Relaxed surfaces of Pt2ZnAl (P4/mmm)

Miller indices refer to the conventional cell with roughly a = 4.0 Å, c = 3.6 Å. A slab's termination, or an adsorbate's site, needn't be the most stable one. Unless it was free, the lattice is the bulk crystal's, which may come from another functional.

A (111) slab (7 Al, 14 Pt and 7 Zn atoms), relaxed in r2SCAN+rVV10:
28
Lattice="5.3328 0 0 2.3456 4.7893 0 0 0 27.4559" pbc="T T F"
Zn 4.975 3.103 6.951
Al 1.116 0.696 7.059
Pt 3.788 0.698 7.227
Pt 2.293 3.094 7.227
Pt 5.589 1.833 9.328
Pt 4.105 4.213 9.328
Al 6.758 4.215 9.289
Zn 2.919 1.821 9.355
Zn 0.602 0.375 11.507
Pt 3.271 0.373 11.543
Pt 1.774 2.774 11.543
Al 4.437 2.767 11.509
Al 2.135 1.332 13.728
Pt 4.802 1.332 13.728
Pt 3.308 3.727 13.728
Zn 5.975 3.727 13.728
Zn 3.669 2.288 15.949
Pt 6.332 2.29 15.913
Pt 4.842 4.679 15.913
Al 7.512 4.686 15.947
Zn 1.352 0.843 18.101
Pt 4.014 0.83 18.128
Pt 2.511 3.24 18.128
Al 5.191 3.238 18.167
Pt 5.816 1.965 20.229
Pt 4.323 4.359 20.229
Al 3.155 1.968 20.396
Zn 6.974 4.35 20.505

A (101) slab (12 Al, 24 Pt and 12 Zn atoms), relaxed in r2SCAN+rVV10:
48
Lattice="5.3328 0 0 0 7.9826 0 0 0 30.1022" pbc="T T F"
Al 1.942 5.987 7.358
Pt 4.62 5.987 7.49
Zn 0.267 0.175 8.255
Zn 0.267 3.816 8.255
Pt 2.919 0.004 8.595
Pt 2.919 3.987 8.595
Al 4.025 1.996 9.63
Pt 1.292 1.996 9.773
Al 3.893 5.987 9.815
Pt 1.18 5.987 9.855
Pt 5.043 0.017 11.105
Zn 2.372 4 11.109
Pt 5.043 3.975 11.105
Zn 2.372 7.974 11.109
Al 0.866 1.996 12.38
Pt 3.497 1.996 12.375
Al 0.887 5.987 12.412
Pt 3.568 5.987 12.444
Zn 4.711 0.037 13.718
Zn 4.711 3.954 13.718
Pt 2.05 3.998 13.756
Pt 2.05 7.976 13.756
Al 3.218 1.996 15.025
Pt 0.486 5.987 15.013
Pt 0.576 1.996 15.089
Al 3.177 5.987 15.077
Pt 4.345 0.006 16.346
Pt 4.345 3.985 16.346
Zn 1.684 4.029 16.385
Zn 1.684 7.945 16.385
Al 0.176 1.996 17.69
Pt 2.827 1.996 17.658
Al 0.196 5.987 17.723
Pt 2.898 5.987 17.727
Zn 4.023 0.009 18.993
Pt 1.352 4.008 18.997
Zn 4.023 3.983 18.993
Pt 1.352 7.966 18.997
Pt 5.215 1.996 20.247
Al 2.502 1.996 20.288
Pt 5.103 5.987 20.329
Al 2.37 5.987 20.472
Pt 3.476 3.996 21.507
Pt 3.476 7.978 21.507
Zn 0.795 4.166 21.847
Zn 0.795 7.807 21.847
Pt 1.775 1.996 22.612
Al 4.453 1.996 22.744

A (112) slab (14 Al, 28 Pt and 14 Zn atoms), relaxed in r2SCAN+rVV10:
56
Lattice="5.6446 0 0 0 13.3221 0 0 0 24.7096" pbc="T T F"
Zn 2.822 4.815 7.41
Al 0 11.523 7.456
Pt 1.443 0.062 8.111
Pt 4.201 0.062 8.111
Pt 1.365 6.725 8.103
Pt 4.28 6.725 8.103
Zn 0 8.84 8.245
Zn 0 2.136 8.331
Al 2.822 2.107 8.627
Al 2.822 8.648 8.619
Pt 1.445 10.691 9.332
Pt 4.199 10.691 9.332
Pt 1.383 4.055 9.375
Pt 4.261 4.055 9.375
Al 0 6.212 10.116
Al 0 12.91 10.111
Zn 2.822 6.192 10.158
Zn 2.822 12.819 10.164
Pt 1.406 1.654 10.939
Pt 4.239 1.654 10.939
Pt 1.401 8.323 10.924
Pt 4.243 8.323 10.924
Zn 0 10.455 11.537
Zn 0 3.784 11.594
Al 2.822 3.772 11.552
Al 2.822 10.423 11.587
Pt 1.411 5.89 12.355
Pt 4.233 5.89 12.355
Pt 1.411 12.551 12.355
Pt 4.233 12.551 12.355
Al 0 1.358 13.123
Zn 2.822 7.997 13.115
Zn 2.822 1.326 13.173
Al 0 8.009 13.158
Pt 1.421 3.458 13.786
Pt 4.224 3.458 13.786
Pt 1.417 10.127 13.77
Pt 4.228 10.127 13.77
Zn 0 12.284 14.545
Zn 0 5.589 14.552
Al 2.822 5.569 14.594
Al 2.822 12.193 14.598
Pt 1.439 7.726 15.334
Pt 4.206 7.726 15.334
Pt 1.377 1.09 15.377
Pt 4.268 1.09 15.377
Al 0 3.133 16.091
Al 0 9.674 16.082
Zn 2.822 9.645 16.379
Zn 2.822 2.941 16.464
Pt 1.458 5.056 16.607
Pt 4.187 5.056 16.607
Pt 1.379 11.719 16.599
Pt 4.266 11.719 16.599
Al 2.822 0.258 17.254
Zn 0 6.966 17.299

A (221) slab (16 Al, 32 Pt and 16 Zn atoms), relaxed in r2SCAN+rVV10:
64
Lattice="5.6446 0 0 0 15.2314 0 0 0 24.7053" pbc="T T F"
Zn 0 15.226 7.138
Al 2.822 15.165 7.269
Pt 1.423 5.436 7.924
Pt 4.222 5.436 7.924
Pt 1.396 13.226 7.891
Pt 4.249 13.226 7.891
Zn 2.822 11.052 8.143
Zn 0 3.337 8.185
Al 0 11.082 8.292
Al 2.822 3.443 8.417
Pt 1.421 1.293 8.908
Pt 4.224 1.293 8.908
Pt 1.415 9.134 9.13
Pt 4.229 9.134 9.13
Zn 0 6.931 9.444
Al 2.822 6.967 9.378
Al 0 14.268 9.784
Zn 2.822 14.26 9.831
Pt 1.419 12.02 10.434
Pt 4.226 12.02 10.434
Pt 1.39 4.496 10.505
Pt 4.255 4.496 10.505
Al 0 2.348 10.941
Zn 2.822 2.326 10.962
Al 2.822 9.899 11.089
Zn 0 9.881 11.166
Pt 1.415 7.614 11.601
Pt 4.23 7.614 11.601
Pt 1.401 0.222 11.656
Pt 4.244 0.222 11.656
Al 2.822 13.139 12.337
Zn 0 13.169 12.32
Al 0 5.524 12.369
Zn 2.822 5.495 12.385
Pt 1.422 3.21 13.049
Pt 4.223 3.21 13.049
Pt 1.408 11.049 13.105
Pt 4.237 11.049 13.105
Zn 2.822 8.782 13.54
Al 0 8.765 13.617
Zn 0 1.106 13.744
Al 2.822 1.084 13.764
Pt 1.432 14.167 14.2
Pt 4.212 14.167 14.2
Pt 1.404 6.644 14.271
Pt 4.241 6.644 14.271
Zn 0 4.403 14.875
Al 2.822 4.395 14.921
Al 0 11.696 15.327
Zn 2.822 11.733 15.261
Pt 1.407 9.53 15.576
Pt 4.237 9.53 15.576
Pt 1.401 2.139 15.797
Pt 4.243 2.139 15.797
Al 0 15.22 16.288
Al 2.822 7.582 16.414
Zn 2.822 0.095 16.52
Zn 0 7.612 16.562
Pt 1.427 5.438 16.814
Pt 4.218 5.438 16.814
Pt 1.399 13.227 16.781
Pt 4.245 13.227 16.781
Al 0 3.499 17.436
Zn 2.822 3.438 17.567

A (111) slab with O added as an adsorbate (4 Al, 1 O, 8 Pt and 4 Zn atoms), relaxed in RPBE with the first 8 atoms held:
17
Lattice="5.4357 0 0 2.3997 4.8773 0 0 0 20.9645" pbc="T T F"
Zn 4.765 2.966 5.699
Al 0.874 0.544 5.906
Pt 3.586 0.52 5.879
Pt 2.05 2.988 5.879
Zn 2.814 1.752 8.04
Al 6.734 4.192 7.994
Pt 5.526 1.766 8.207
Pt 4.024 4.179 8.207
Pt 3.319 0.357 10.333
Pt 1.781 2.813 10.326
Zn 0.59 0.385 10.364
Al 4.525 2.787 10.403
Pt 3.525 3.844 12.426
Pt 4.794 1.287 12.528
Al 2.264 1.36 12.695
Zn 6.118 3.842 12.974
O 1.033 2.076 13.77

A (111) slab with O added as an adsorbate (4 Al, 1 O, 8 Pt and 4 Zn atoms), relaxed in RPBE with the first 8 atoms held:
17
Lattice="5.4357 0 0 2.3997 4.8773 0 0 0 20.9645" pbc="T T F"
Zn 4.765 2.966 5.699
Al 0.874 0.544 5.906
Pt 3.586 0.52 5.879
Pt 2.05 2.988 5.879
Zn 2.814 1.752 8.04
Al 6.734 4.192 7.994
Pt 5.526 1.766 8.207
Pt 4.024 4.179 8.207
Pt 3.339 0.376 10.318
Pt 1.812 2.83 10.318
Zn 0.631 0.393 10.356
Al 4.503 2.803 10.444
Pt 5.018 1.374 12.551
Al 2.563 1.596 12.604
Zn 6.163 3.836 12.637
Pt 3.448 3.896 12.551
O 1.43 0.89 13.746
